Relaxed structures from a DFT study of Al on Si's site next to Al on Si's site in Si (Fd-3m)

They can include metastable forms, forms that only their symmetry keeps from distorting, and reference structures, such as a clean host or a free molecule. Many lattices were held, and may come from another functional. Learned potentials proposed many of the starting structures, and made any amorphous part.

A supercell with the defect (2 Al and 214 Si atoms), relaxed in r2SCAN:
216
Lattice="16.3327 0 0 0 0 16.3327 0 -16.3327 0" pbc="T T T"
Si 0.682 -15.651 0.68
Si 11.573 -15.655 0.671
Si 6.137 -15.648 0.685
Si 3.408 -12.923 0.684
Si 8.851 -12.93 0.676
Si 14.293 -12.936 0.671
Si 0.684 -10.207 0.682
Si 6.126 -10.206 0.683
Si 11.569 -10.213 0.676
Si 3.402 -7.482 0.689
Si 8.844 -7.487 0.683
Si 14.287 -7.498 0.684
Si 0.679 -4.766 0.685
Si 6.121 -4.763 0.689
Si 11.562 -4.769 0.684
Si 3.404 -2.041 0.685
Si 8.844 -2.042 0.683
Si 14.289 -2.044 0.68
Si 4.771 -14.286 2.038
Si 10.212 -14.292 2.033
Si 15.653 -14.289 2.037
Si 2.046 -11.557 2.038
Si 7.488 -11.568 2.039
Si 12.931 -11.572 2.032
Si 4.764 -8.842 2.046
Si 10.207 -8.849 2.039
Si 15.649 -8.848 2.04
Si 7.482 -6.124 2.046
Si 12.925 -6.132 2.038
Si 10.196 -3.406 2.036
Si 15.651 -3.403 2.041
Si 2.044 -0.678 2.042
Si 7.489 -0.68 2.039
Si 12.928 -0.681 2.037
Si 2.04 -6.118 2.05
Si 4.76 -3.4 2.051
Si 3.407 -15.645 3.396
Si 8.842 -15.648 3.391
Si 14.288 -15.65 3.397
Si 0.681 -12.913 3.386
Si 6.125 -12.924 3.402
Si 11.568 -12.929 3.394
Si 3.401 -10.198 3.408
Si 8.844 -10.206 3.402
Si 14.287 -10.204 3.392
Si 0.679 -7.486 3.403
Si 6.119 -7.48 3.409
Si 11.563 -7.487 3.403
Si 3.393 -4.753 3.417
Si 8.838 -4.763 3.407
Si 14.283 -4.767 3.395
Si 0.676 -2.037 3.401
Si 6.129 -2.037 3.399
Si 11.55 -2.041 3.385
Si 2.047 -14.264 4.736
Si 15.653 -11.552 4.746
Si 12.902 -3.407 4.734
Si 10.19 -0.681 4.745
Si 7.489 -14.286 4.757
Si 12.927 -14.287 4.757
Si 4.765 -11.56 4.763
Si 10.208 -11.568 4.758
Si 2.039 -8.836 4.77
Si 7.482 -8.842 4.763
Si 12.926 -8.849 4.757
Si 4.755 -6.116 4.772
Si 10.2 -6.125 4.763
Si 15.641 -6.127 4.759
Si 2.028 -3.385 4.782
Si 7.477 -3.4 4.768
Si 4.774 -0.672 4.753
Si 15.649 -0.676 4.759
Si 0.684 -15.613 6.084
Si 6.131 -15.645 6.12
Si 11.54 -15.648 6.096
Si 3.406 -12.923 6.121
Si 8.843 -12.923 6.12
Si 14.289 -12.904 6.098
Si 0.679 -10.204 6.123
Si 6.12 -10.198 6.126
Si 11.563 -10.205 6.121
Si 3.391 -7.468 6.136
Si 8.838 -7.482 6.126
Si 14.284 -7.491 6.123
Si 0.657 -4.756 6.13
Si 6.11 -4.753 6.134
Si 11.562 -4.767 6.122
Si 3.407 -2.015 6.12
Si 8.842 -2.041 6.123
Si 14.248 -2.042 6.082
Si 15.654 -14.253 7.444
Si 12.887 -0.68 7.442
Si 2.08 -0.57 7.447
Si 4.792 -14.264 7.481
Si 10.2 -14.287 7.478
Si 2.045 -11.564 7.482
Si 7.489 -11.557 7.481
Si 12.928 -11.563 7.479
Si 10.197 -8.85 7.482
Si 4.757 -8.836 7.488
Si 15.651 -8.846 7.485
Si 12.904 -6.15 7.483
Si 2.024 -6.103 7.503
Si 7.477 -6.118 7.487
Si 4.745 -3.385 7.499
Si 10.202 -3.405 7.483
Si 15.532 -3.426 7.46
Si 7.485 -0.678 7.484
Si 14.265 -15.628 8.726
Al 0.821 -2.17 8.706
Si 8.847 -15.651 8.845
Si 3.443 -15.613 8.843
Si 0.685 -12.927 8.842
Si 6.141 -12.913 8.847
Si 11.564 -12.927 8.835
Si 3.404 -10.204 8.848
Si 8.845 -10.207 8.843
Si 14.29 -10.209 8.845
Si 6.125 -7.486 8.848
Si 11.552 -7.503 8.848
Si 8.843 -4.766 8.848
Si 14.249 -4.801 8.849
Si 11.565 -2.046 8.844
Si 0.675 -7.487 8.852
Si 3.398 -4.756 8.87
Si 6.126 -2.037 8.851
Si 2.083 -14.253 10.205
Si 7.49 -14.289 10.206
Si 12.935 -14.298 10.184
Si 4.781 -11.552 10.207
Si 10.208 -11.569 10.206
Si 15.658 -11.568 10.202
Si 12.929 -8.851 10.207
Si 2.042 -8.846 10.209
Si 7.487 -8.848 10.211
Si 4.768 -6.128 10.219
Si 10.191 -6.141 10.208
Si 15.648 -6.128 10.212
Si 7.486 -3.403 10.209
Si 12.889 -3.442 10.211
Si 4.768 -0.676 10.211
Si 10.206 -0.685 10.203
Si 2.067 -3.426 10.329
Al 15.511 -0.552 10.349
Si 11.587 -15.669 11.556
Si 0.801 -15.628 11.595
Si 6.13 -15.649 11.572
Si 14.308 -12.951 11.552
Si 3.429 -12.904 11.571
Si 8.856 -12.936 11.567
Si 0.682 -10.209 11.57
Si 6.135 -10.204 11.573
Si 11.576 -10.218 11.567
Si 3.404 -7.492 11.576
Si 8.844 -7.498 11.573
Si 14.288 -7.491 11.572
Si 0.678 -4.801 11.611
Si 6.132 -4.767 11.577
Si 11.541 -4.79 11.574
Si 14.253 -2.152 11.607
Si 3.446 -2.042 11.612
Si 8.847 -2.044 11.571
Si 4.771 -14.287 12.933
Si 10.222 -14.301 12.921
Si 15.676 -14.298 12.925
Si 2.049 -11.563 12.931
Si 7.495 -11.573 12.929
Si 12.941 -11.586 12.919
Si 10.213 -8.857 12.929
Si 15.653 -8.851 12.931
Si 4.77 -8.849 12.934
Si 7.489 -6.132 12.935
Si 12.926 -6.131 12.934
Si 10.201 -3.409 12.934
Si 7.49 -0.681 12.932
Si 12.925 -0.707 12.935
Si 2.044 -6.15 12.956
Si 4.793 -3.407 12.958
Si 15.649 -3.442 12.971
Si 2.085 -0.68 12.973
Si 8.856 -15.655 14.287
Si 14.304 -15.669 14.273
Si 3.431 -15.648 14.32
Si 0.692 -12.927 14.295
Si 6.133 -12.929 14.292
Si 11.577 -12.939 14.283
Si 3.407 -10.206 14.297
Si 8.851 -10.213 14.291
Si 14.293 -10.218 14.284
Si 0.679 -7.503 14.308
Si 6.125 -7.487 14.297
Si 11.568 -7.495 14.292
Si 3.406 -4.767 14.298
Si 8.844 -4.769 14.298
Si 14.286 -4.79 14.319
Si 0.684 -2.046 14.296
Si 6.143 -2.041 14.31
Si 11.558 -2.05 14.302
Si 7.495 -14.292 15.648
Si 12.939 -14.301 15.638
Si 10.214 -11.575 15.646
Si 12.931 -8.857 15.647
Si 2.049 -14.287 15.66
Si 4.77 -11.568 15.652
Si 15.654 -11.569 15.652
Si 2.046 -8.85 15.663
Si 7.488 -8.849 15.653
Si 4.765 -6.125 15.66
Si 10.208 -6.131 15.652
Si 15.652 -6.141 15.669
Si 2.045 -3.405 15.658
Si 7.491 -3.406 15.664
Si 12.926 -3.409 15.659
Si 4.782 -0.681 15.67
Si 10.204 -0.685 15.656
Si 15.657 -0.685 15.654

A supercell with the defect (1 Al and 215 Si atoms, charge -1), relaxed in r2SCAN:
216
Lattice="16.3327 0 0 0 0 16.3327 0 -16.3327 0" pbc="T T T"
Si 0.682 -15.652 0.679
Si 6.125 -15.653 0.68
Si 11.565 -15.653 0.685
Si 3.402 -12.931 0.679
Si 8.852 -12.93 0.686
Si 14.291 -12.93 0.68
Si 0.68 -10.208 0.68
Si 6.125 -10.209 0.681
Si 11.57 -10.208 0.68
Si 3.403 -7.481 0.685
Si 8.846 -7.486 0.68
Si 14.291 -7.487 0.679
Si 0.68 -4.768 0.685
Si 6.125 -4.763 0.68
Si 11.569 -4.764 0.68
Si 3.403 -2.042 0.68
Si 8.846 -2.042 0.68
Si 14.292 -2.041 0.68
Si 4.764 -14.291 2.041
Si 10.209 -14.291 2.041
Si 15.653 -14.291 2.041
Si 2.042 -11.569 2.041
Si 7.486 -11.569 2.042
Si 12.931 -11.568 2.04
Si 4.764 -8.847 2.042
Si 10.208 -8.847 2.041
Si 15.652 -8.847 2.04
Si 2.042 -6.124 2.041
Si 7.485 -6.124 2.041
Si 12.931 -6.124 2.041
Si 4.765 -3.402 2.041
Si 10.208 -3.402 2.041
Si 15.652 -3.402 2.041
Si 2.042 -0.68 2.041
Si 7.486 -0.681 2.041
Si 12.931 -0.681 2.041
Si 3.402 -15.652 3.405
Si 8.851 -15.653 3.398
Si 14.292 -15.653 3.403
Si 0.681 -12.931 3.405
Si 6.124 -12.93 3.404
Si 11.564 -12.929 3.398
Si 3.403 -10.209 3.404
Si 8.846 -10.208 3.404
Si 14.291 -10.208 3.403
Si 0.68 -7.481 3.398
Si 6.125 -7.487 3.404
Si 11.569 -7.486 3.403
Si 3.403 -4.769 3.398
Si 8.847 -4.764 3.403
Si 14.291 -4.763 3.403
Si 0.68 -2.042 3.403
Si 6.125 -2.042 3.403
Si 11.57 -2.042 3.403
Si 2.042 -14.291 4.768
Si 7.495 -14.293 4.754
Si 12.921 -14.29 4.753
Si 4.759 -11.574 4.768
Si 10.207 -11.569 4.764
Si 15.651 -11.568 4.764
Si 2.04 -8.837 4.754
Si 7.484 -8.849 4.765
Si 12.93 -8.847 4.764
Si 4.764 -6.126 4.764
Si 10.208 -6.125 4.764
Si 15.652 -6.124 4.764
Si 2.043 -3.412 4.754
Si 7.486 -3.402 4.764
Si 12.932 -3.401 4.765
Si 4.765 -0.681 4.764
Si 10.209 -0.681 4.763
Si 15.657 -0.676 4.768
Si 0.683 -15.651 6.136
Si 11.569 -15.653 6.125
Si 6.136 -15.646 6.113
Si 3.4 -12.933 6.136
Si 8.845 -12.93 6.125
Si 14.277 -12.935 6.112
Si 0.685 -10.195 6.112
Si 6.122 -10.211 6.128
Si 11.568 -10.209 6.125
Si 3.403 -7.487 6.125
Si 8.845 -7.487 6.125
Si 14.291 -7.486 6.125
Si 0.68 -4.763 6.125
Si 6.124 -4.764 6.125
Si 11.57 -4.763 6.124
Si 3.397 -2.055 6.112
Si 8.847 -2.041 6.125
Si 14.293 -2.039 6.127
Si 4.773 -14.309 7.477
Si 10.208 -14.291 7.486
Si 15.64 -14.274 7.474
Si 2.024 -11.559 7.476
Si 7.481 -11.574 7.49
Si 12.93 -11.568 7.484
Si 4.759 -8.852 7.49
Si 10.207 -8.847 7.485
Si 15.651 -8.847 7.484
Si 2.042 -6.125 7.486
Si 7.485 -6.126 7.485
Si 12.931 -6.124 7.485
Si 4.765 -3.402 7.484
Si 10.209 -3.402 7.485
Si 15.657 -3.398 7.49
Si 2.059 -0.692 7.475
Si 7.485 -0.681 7.484
Si 12.934 -0.676 7.489
Si 3.434 -15.688 8.816
Si 8.844 -15.652 8.848
Si 14.299 -15.651 8.849
Si 0.643 -12.896 8.814
Si 11.57 -12.931 8.847
Si 3.399 -10.219 8.85
Si 8.845 -10.209 8.846
Si 0.681 -7.488 8.848
Si 6.124 -7.487 8.847
Si 11.564 -7.482 8.846
Si 3.402 -4.762 8.847
Si 8.852 -4.769 8.846
Si 14.291 -4.763 8.846
Si 0.682 -2.032 8.849
Si 11.569 -2.041 8.846
Si 6.114 -12.933 8.85
Si 14.277 -10.195 8.851
Si 6.138 -2.056 8.852
Al 2.042 -14.288 10.205
Si 7.481 -14.292 10.209
Si 12.935 -14.29 10.208
Si 4.774 -11.559 10.226
Si 10.208 -11.569 10.207
Si 15.639 -11.556 10.191
Si 2.041 -8.852 10.208
Si 7.495 -8.837 10.209
Si 12.921 -8.837 10.207
Si 4.764 -6.125 10.207
Si 10.209 -6.125 10.208
Si 15.653 -6.124 10.207
Si 2.042 -3.397 10.207
Si 7.496 -3.413 10.206
Si 12.921 -3.411 10.209
Si 4.776 -0.692 10.19
Si 10.208 -0.68 10.207
Si 15.642 -0.691 10.224
Si 0.648 -15.686 11.602
Si 6.113 -15.651 11.568
Si 11.571 -15.652 11.568
Si 3.435 -12.897 11.604
Si 8.845 -12.931 11.569
Si 14.301 -12.932 11.568
Si 0.682 -10.218 11.568
Si 6.137 -10.196 11.564
Si 11.569 -10.209 11.57
Si 3.402 -7.488 11.569
Si 8.851 -7.481 11.57
Si 14.291 -7.486 11.57
Si 0.681 -4.762 11.568
Si 6.124 -4.763 11.57
Si 11.564 -4.768 11.569
Si 14.279 -2.053 11.564
Si 3.4 -2.031 11.567
Si 8.846 -2.042 11.57
Si 4.776 -14.272 12.942
Si 10.209 -14.291 12.929
Si 15.643 -14.308 12.941
Si 2.059 -11.557 12.941
Si 7.486 -11.568 12.931
Si 12.935 -11.573 12.925
Si 15.657 -8.851 12.925
Si 4.765 -8.848 12.93
Si 10.209 -8.847 12.93
Si 2.042 -6.124 12.929
Si 7.485 -6.124 12.93
Si 12.931 -6.125 12.93
Si 4.759 -3.398 12.925
Si 10.208 -3.402 12.93
Si 15.652 -3.401 12.93
Si 2.025 -0.691 12.942
Si 7.482 -0.676 12.925
Si 12.931 -0.68 12.93
Si 3.402 -15.65 14.281
Si 8.846 -15.653 14.291
Si 14.279 -15.647 14.303
Si 0.683 -12.931 14.282
Si 6.139 -12.934 14.305
Si 11.57 -12.93 14.291
Si 3.398 -10.195 14.305
Si 8.847 -10.208 14.291
Si 14.293 -10.21 14.289
Si 0.68 -7.487 14.291
Si 6.124 -7.487 14.291
Si 11.57 -7.487 14.291
Si 3.403 -4.763 14.291
Si 8.846 -4.763 14.291
Si 14.291 -4.763 14.29
Si 0.685 -2.054 14.304
Si 6.122 -2.039 14.289
Si 11.569 -2.041 14.291
Si 2.043 -14.291 15.647
Si 15.657 -11.573 15.648
Si 12.932 -8.848 15.65
Si 7.484 -3.4 15.65
Si 4.76 -0.676 15.648
Si 7.496 -14.29 15.662
Si 12.922 -14.292 15.661
Si 4.766 -11.568 15.652
Si 10.209 -11.568 15.651
Si 2.043 -8.837 15.661
Si 7.486 -8.847 15.651
Si 4.765 -6.124 15.651
Si 10.208 -6.124 15.651
Si 15.652 -6.125 15.651
Si 2.041 -3.412 15.661
Si 12.931 -3.402 15.651
Si 10.208 -0.681 15.651
Si 15.652 -0.68 15.651
